Relaxed crystal structures

Ni15CuSb4 (P4/mmm), relaxed in r2SCAN:
{"group": "P4/mmm", "cell": {"a": 3.68, "c": 18.02}, "sites": [["Ni", "1a", 0, 0, 0], ["Ni", "2e", 0, 0.5, 0.5], ["Ni", "2g", 0, 0, 0.1967], ["Ni", "2g", 0, 0, 0.3984], ["Ni", "4i", 0, 0.5, 0.0904], ["Ni", "4i", 0, 0.5, 0.2956], ["Cu", "1c", 0.5, 0.5, 0], ["Sb", "2h", 0.5, 0.5, 0.1893], ["Sb", "2h", 0.5, 0.5, 0.3969]]}

TiNi15Si4 (P4/mmm), relaxed in r2SCAN:
{"group": "P4/mmm", "cell": {"a": 3.491, "c": 17.377}, "sites": [["Ni", "1a", 0, 0, 0], ["Ni", "2e", 0, 0.5, 0.5], ["Ni", "2g", 0, 0, 0.2038], ["Ni", "2g", 0, 0, 0.401], ["Ni", "4i", 0, 0.5, 0.105], ["Ni", "4i", 0, 0.5, 0.3021], ["Ti", "1c", 0.5, 0.5, 0], ["Si", "2h", 0.5, 0.5, 0.2033], ["Si", "2h", 0.5, 0.5, 0.4013]]}

YNi15Sb4 (P4/m), relaxed in r2SCAN:
{"group": "P4/m", "cell": {"a": 8.275, "c": 3.747}, "sites": [["Y", "1a", 0, 0, 0], ["Sb", "4j", 0.3927, 0.2019, 0], ["Ni", "4j", 0.101, 0.3119, 0], ["Ni", "1c", 0.5, 0.5, 0], ["Ni", "4k", 0.2068, 0.1081, 0.5], ["Ni", "4k", 0.2992, 0.4096, 0.5], ["Ni", "2f", 0, 0.5, 0.5]]}

FeNi15Cu4 (P4/n), relaxed in r2SCAN:
{"group": "P4/n", "origin": 2, "cell": {"a": 5.547, "c": 14.003}, "sites": [["Fe", "2c", 0.25, 0.25, 0.0735], ["Cu", "8g", 0.6538, 0.4521, 0.0648], ["Ni", "2c", 0.25, 0.25, 0.8051], ["Ni", "8g", 0.6499, 0.4503, 0.8077], ["Ni", "2c", 0.25, 0.25, 0.3156], ["Ni", "8g", 0.6487, 0.4499, 0.3155], ["Ni", "2c", 0.25, 0.25, 0.5621], ["Ni", "8g", 0.6513, 0.4497, 0.5616]]}

FeNi15Cu4 (P21/m), relaxed in r2SCAN:
{"group": "P2_1/m", "cell": {"a": 7.008, "b": 7.019, "c": 17.5, "beta": 90}, "sites": [["Fe", "2e", 0.1252, 0.25, 0.0582], ["Ni", "2e", 0.6252, 0.25, 0.0537], ["Cu", "2e", 0.8737, 0.25, 0.9492], ["Cu", "2e", 0.376, 0.25, 0.9488], ["Cu", "4f", 0.3778, -0.0026, 0.0518], ["Cu", "4f", 0.8725, -0.0025, 0.0513], ["Ni", "2e", 0.3762, 0.25, 0.1522], ["Ni", "2e", 0.8745, 0.25, 0.1524], ["Ni", "2e", 0.625, 0.25, 0.8443], ["Ni", "2e", 0.1249, 0.25, 0.8468], ["Ni", "4f", 0.1248, -0.0002, 0.1531], ["Ni", "4f", 0.6253, 0.001, 0.154], ["Ni", "2e", 0.1246, 0.25, 0.251], ["Ni", "2e", 0.625, 0.25, 0.2523], ["Ni", "2e", 0.8766, 0.25, 0.7477], ["Ni", "2e", 0.3734, 0.25, 0.7483], ["Ni", "4f", 0.3747, -0.0003, 0.2516], ["Ni", "4f", 0.8752, -0.0003, 0.2512], ["Ni", "2e", 0.3745, 0.25, 0.35], ["Fe", "2e", 0.8746, 0.25, 0.3504], ["Ni", "2e", 0.6253, 0.25, 0.6505], ["Ni", "2e", 0.1238, 0.25, 0.65], ["Ni", "4f", 0.1246, 0.0004, 0.3498], ["Ni", "4f", 0.626, 0.0002, 0.3503], ["Ni", "2e", 0.1228, 0.25, 0.4493], ["Ni", "2e", 0.6279, 0.25, 0.4496], ["Ni", "2e", 0.8783, 0.25, 0.55], ["Ni", "2e", 0.3714, 0.25, 0.5515], ["Cu", "4f", 0.3748, -0.0003, 0.4502], ["Ni", "4f", 0.8769, -0.0016, 0.4499]]}

MnNi15Cu4 (P-1), relaxed in r2SCAN:
{"group": "P-1", "cell": {"a": 5.545, "b": 5.544, "c": 14.104, "alpha": 89.95, "beta": 89.96, "gamma": 90.13}, "sites": [["Mn", "2i", 0.2563, 0.2562, 0.0672], ["Ni", "2i", 0.655, 0.4492, 0.0668], ["Cu", "2i", 0.0488, 0.6563, 0.0661], ["Cu", "2i", 0.4481, 0.8425, 0.0662], ["Cu", "2i", 0.8445, 0.0533, 0.0663], ["Cu", "2i", 0.7501, 0.7506, 0.1925], ["Ni", "2i", 0.1535, 0.9529, 0.1952], ["Ni", "2i", 0.5497, 0.1537, 0.1952], ["Ni", "2i", 0.9492, 0.3487, 0.1944], ["Ni", "2i", 0.3483, 0.5499, 0.1952], ["Ni", "2i", 0.2501, 0.2505, 0.316], ["Ni", "2i", 0.6487, 0.45, 0.3174], ["Ni", "2i", 0.0512, 0.6482, 0.317], ["Ni", "2i", 0.4494, 0.8527, 0.3172], ["Ni", "2i", 0.8524, 0.0511, 0.3172], ["Ni", "2i", 0.7495, 0.7505, 0.4384], ["Ni", "2i", 0.149, 0.9502, 0.4388], ["Ni", "2i", 0.551, 0.1492, 0.439], ["Ni", "2i", 0.9505, 0.3514, 0.4388], ["Ni", "2i", 0.3507, 0.5498, 0.4389]]}

CoNi15Cu4 (Cmme), relaxed in r2SCAN:
{"group": "Cmme", "cell": {"a": 3.502, "b": 17.524, "c": 13.962}, "sites": [["Co", "4g", 0, 0.25, 0.0644], ["Cu", "8m", 0, 0.4508, 0.0658], ["Cu", "8m", 0, 0.6485, 0.0647], ["Ni", "4g", 0, 0.25, 0.8108], ["Ni", "8m", 0, 0.4499, 0.8061], ["Ni", "8m", 0, 0.6508, 0.8086], ["Ni", "4g", 0, 0.25, 0.3145], ["Ni", "8m", 0, 0.4496, 0.3148], ["Ni", "8m", 0, 0.6506, 0.3142], ["Ni", "4g", 0, 0.25, 0.5618], ["Ni", "8m", 0, 0.4499, 0.5621], ["Ni", "8m", 0, 0.6501, 0.5622]]}

FeNi15Zn4 (P-1), relaxed in r2SCAN:
{"group": "P-1", "cell": {"a": 5.595, "b": 5.587, "c": 14.199, "alpha": 90.03, "beta": 89.91, "gamma": 90.18}, "sites": [["Fe", "2i", 0.2668, 0.2582, 0.0736], ["Ni", "2i", 0.6509, 0.4529, 0.0647], ["Zn", "2i", 0.0449, 0.6478, 0.0689], ["Zn", "2i", 0.4494, 0.8397, 0.0691], ["Zn", "2i", 0.8506, 0.0609, 0.0709], ["Zn", "2i", 0.7496, 0.7437, 0.2009], ["Ni", "2i", 0.1585, 0.9528, 0.1967], ["Ni", "2i", 0.5506, 0.157, 0.1966], ["Ni", "2i", 0.9535, 0.3449, 0.1972], ["Ni", "2i", 0.3456, 0.547, 0.198], ["Ni", "2i", 0.2498, 0.2503, 0.3194], ["Ni", "2i", 0.6473, 0.4453, 0.3208], ["Ni", "2i", 0.0551, 0.6469, 0.3201], ["Ni", "2i", 0.4475, 0.854, 0.3203], ["Ni", "2i", 0.8534, 0.0522, 0.3201], ["Ni", "2i", 0.7501, 0.75, 0.4382], ["Ni", "2i", 0.1493, 0.9513, 0.4401], ["Ni", "2i", 0.5501, 0.1489, 0.4406], ["Ni", "2i", 0.9507, 0.3505, 0.4403], ["Ni", "2i", 0.3507, 0.549, 0.4407]]}

Fe4Ni15Ge (Cm), relaxed in r2SCAN:
{"group": "Cm", "cell": {"a": 7.066, "b": 7.006, "c": 18.004, "beta": 101.22}, "sites": [["Ge", "2a", 0.1641, 0, 0.0574], ["Fe", "2a", 0.6496, 0, 0.0544], ["Ni", "4b", 0.4018, 0.2548, 0.0507], ["Ni", "2a", 0.4571, 0, 0.1545], ["Ni", "2a", 0.9517, 0, 0.1541], ["Ni", "4b", 0.2032, 0.2517, 0.1535], ["Fe", "2a", 0.2528, 0, 0.2543], ["Fe", "2a", 0.7534, 0, 0.2526], ["Ni", "4b", 0.5024, 0.2495, 0.2526], ["Ni", "2a", 0.5522, 0, 0.3523], ["Ni", "2a", 0.0517, 0, 0.3523], ["Ni", "4b", 0.3018, 0.2503, 0.3521], ["Fe", "2a", 0.3514, 0, 0.452], ["Fe", "2a", 0.8514, 0, 0.4523], ["Ni", "4b", 0.6009, 0.2499, 0.4512], ["Ni", "2a", 0.6493, 0, 0.549], ["Ni", "2a", 0.1492, 0, 0.5488], ["Ni", "4b", 0.4, 0.2499, 0.5503], ["Ni", "2a", 0.4486, 0, 0.6494], ["Ni", "2a", 0.9494, 0, 0.6495], ["Ni", "4b", 0.6984, 0.2504, 0.648], ["Fe", "2a", 0.7469, 0, 0.745], ["Fe", "2a", 0.2464, 0, 0.7467], ["Ni", "4b", 0.4977, 0.2496, 0.7474], ["Ni", "2a", 0.5427, 0, 0.8451], ["Ni", "2a", 0.0483, 0, 0.8455], ["Ni", "4b", 0.7968, 0.2518, 0.8463], ["Ge", "2a", 0.8357, 0, 0.9421], ["Fe", "2a", 0.3501, 0, 0.9452], ["Ni", "4b", 0.598, 0.2547, 0.9491]]}
